Relaxed structures: F-43m GaAs(110) on R-3m Sr2NBr(10-14)

3 cells of GaAs(110) on 2 of Sr2NBr(10-14), with [1-10] along [1-210]; the film is strained by +1.2% and −1.8% in the plane and +0.0% along its normal. The learned potential PET-MAD placed the film on the substrate, for up to three pairs of terminations. DFT then relaxed up to 6 Å on each side of the interface, with the rest of the substrate held and the rest of the film rigid, and the same atoms of each slab alone.

The interface (36 As, 14 Br, 36 Ga, 14 N and 28 Sr atoms), relaxed in r2SCAN+rVV10:
128
Lattice="3.9231 0 0 0 17.1536 0 0 0 56" pbc="T T F"
Br 3.918 2.003 6.631
Br 3.918 10.58 6.631
Sr 1.963 4.688 6.655
Sr 1.963 13.265 6.655
N 3.92 6.227 7.065
Sr 1.958 8.01 7.101
N 3.92 14.804 7.065
Sr 1.958 16.586 7.101
Sr 3.919 6.427 9.537
Sr 3.919 15.004 9.537
Br 1.96 3.846 9.714
N 1.958 8.18 9.726
Br 1.96 12.422 9.714
N 1.958 16.757 9.726
Sr 0.001 1.31 9.942
Sr 0.001 9.887 9.942
Sr 1.962 8.246 12.348
Sr 1.962 16.823 12.348
N 0 1.399 12.607
Br 0 5.688 12.607
N 0 9.976 12.607
Br 0 14.264 12.607
Sr 1.962 3.128 12.864
Sr 1.962 11.705 12.864
Sr 0 1.464 15.233
Sr 0 10.041 15.233
N 1.962 3.193 15.491
Br 1.962 7.482 15.491
N 1.962 11.77 15.491
Br 1.962 16.059 15.491
Sr 0 4.923 15.749
Sr 0 13.5 15.749
Sr 1.962 3.259 18.118
Sr 1.962 11.835 18.118
Br 0 0.7 18.376
N 0 4.988 18.376
Br 0 9.276 18.376
N 0 13.565 18.376
Sr 1.962 6.717 18.634
Sr 1.962 15.294 18.634
Sr 0 5.054 21.039
Sr 0 13.611 20.978
Br 1.962 2.533 21.225
N 1.962 15.285 21.179
Br 1.962 10.988 21.326
N 1.962 6.845 21.374
Sr 0 17.004 21.42
Sr 0 8.57 21.586
N 0 17.104 23.835
Sr 1.962 6.778 23.936
Br 0.001 12.79 23.95
Sr 1.962 15.388 23.923
Sr 1.962 1.523 24.237
Br 0.001 4.341 24.194
N 0.001 8.786 24.337
Sr 1.962 10.525 24.752
Ga 0.001 8.289 26.164
As 1.963 7.241 26.996
As 1.963 13.434 26.981
As 1.964 2.119 27.208
Ga 0.002 14.649 27.599
Ga 0.003 3.364 27.762
As 0.001 10.594 28.848
Ga 1.963 12.028 29.123
Ga 1.964 0.691 29.201
As 0.003 16.417 29.226
Ga 1.964 6.532 29.296
As 0.002 5.105 29.355
Ga 0.003 9.435 31.035
As 1.964 13.52 31.128
As 1.964 2.123 31.186
Ga 0.003 3.556 31.243
As 1.964 7.973 31.219
Ga 0.003 14.955 31.229
Ga 1.964 0.736 33.172
As 0.003 5.011 33.172
Ga 1.964 6.454 33.172
As 0.003 10.729 33.172
Ga 1.964 12.172 33.172
As 0.003 16.447 33.172
As 1.965 2.152 35.169
Ga 0.003 3.595 35.169
As 1.965 7.87 35.169
Ga 0.003 9.313 35.169
As 1.965 13.588 35.169
Ga 0.003 15.031 35.169
Ga 1.964 0.736 37.166
As 0.003 5.011 37.166
Ga 1.964 6.454 37.166
As 0.003 10.729 37.166
Ga 1.964 12.172 37.166
As 0.003 16.447 37.166
As 1.965 2.152 39.163
Ga 0.003 3.595 39.163
As 1.965 7.87 39.163
Ga 0.003 9.313 39.163
As 1.965 13.588 39.163
Ga 0.003 15.031 39.163
Ga 1.964 0.736 41.16
As 0.003 5.011 41.16
Ga 1.964 6.454 41.16
As 0.003 10.729 41.16
Ga 1.964 12.172 41.16
As 0.003 16.447 41.16
As 1.965 2.152 43.157
Ga 0.003 3.595 43.157
As 1.965 7.87 43.157
Ga 0.003 9.313 43.157
As 1.965 13.588 43.157
Ga 0.003 15.031 43.157
Ga 1.967 0.72 45.135
Ga 1.967 6.437 45.135
Ga 1.967 12.155 45.135
As 0.005 4.984 45.169
As 0.005 10.702 45.169
As 0.005 16.42 45.169
As 1.969 2.163 47.129
As 1.969 7.881 47.129
As 1.969 13.599 47.129
Ga 0.009 3.61 47.236
Ga 0.009 9.328 47.236
Ga 0.009 15.045 47.236
Ga 1.963 0.33 48.701
Ga 1.963 6.048 48.701
Ga 1.963 11.766 48.701
As 0.002 4.837 49.384
As 0.002 10.555 49.384
As 0.002 16.273 49.384

The strained slab of F-43m GaAs(110) alone (36 As and 36 Ga atoms), relaxed in r2SCAN+rVV10:
72
Lattice="3.9231 0 0 0 17.1536 0 0 0 35.84" pbc="T T F"
As 1.96 1.939 6.704
As 1.96 7.655 6.702
As 1.96 13.373 6.703
Ga 3.922 3.153 7.382
Ga 3.922 8.868 7.38
Ga 3.922 14.585 7.38
Ga 1.966 0.714 8.85
Ga 1.966 6.433 8.849
Ga 1.966 12.15 8.85
As 0.004 4.985 8.954
As 0.003 10.701 8.953
As 0.004 16.419 8.953
As 1.967 2.092 10.914
Ga 0.006 3.545 10.947
As 1.967 7.811 10.914
Ga 0.006 9.263 10.947
As 1.966 13.528 10.914
Ga 0.006 14.981 10.947
Ga 1.967 0.699 12.926
As 0.006 4.975 12.926
Ga 1.967 6.417 12.926
As 0.006 10.693 12.926
Ga 1.967 12.135 12.926
As 0.006 16.41 12.926
As 1.968 2.116 14.923
Ga 0.006 3.558 14.923
As 1.968 7.834 14.923
Ga 0.006 9.276 14.923
As 1.968 13.551 14.923
Ga 0.006 14.994 14.923
Ga 1.967 0.699 16.92
As 0.006 4.975 16.92
Ga 1.967 6.417 16.92
As 0.006 10.693 16.92
Ga 1.967 12.135 16.92
As 0.006 16.41 16.92
As 1.968 2.116 18.917
Ga 0.006 3.558 18.917
As 1.968 7.834 18.917
Ga 0.006 9.276 18.917
As 1.968 13.551 18.917
Ga 0.006 14.994 18.917
Ga 1.967 0.699 20.914
As 0.006 4.975 20.914
Ga 1.967 6.417 20.914
As 0.006 10.693 20.914
Ga 1.967 12.135 20.914
As 0.006 16.41 20.914
As 1.968 2.116 22.911
Ga 0.006 3.558 22.911
As 1.968 7.834 22.911
Ga 0.006 9.276 22.911
As 1.968 13.551 22.911
Ga 0.006 14.994 22.911
Ga 1.97 0.683 24.889
As 0.008 4.948 24.924
Ga 1.97 6.401 24.889
As 0.008 10.666 24.924
Ga 1.97 12.119 24.889
As 0.008 16.384 24.924
As 1.972 2.126 26.883
As 1.972 7.844 26.883
As 1.972 13.562 26.883
Ga 0.012 3.573 26.991
Ga 0.012 9.291 26.991
Ga 0.012 15.009 26.991
Ga 1.966 0.293 28.455
Ga 1.966 6.011 28.455
Ga 1.966 11.729 28.455
As 0.005 4.8 29.138
As 0.005 10.518 29.138
As 0.005 16.236 29.138
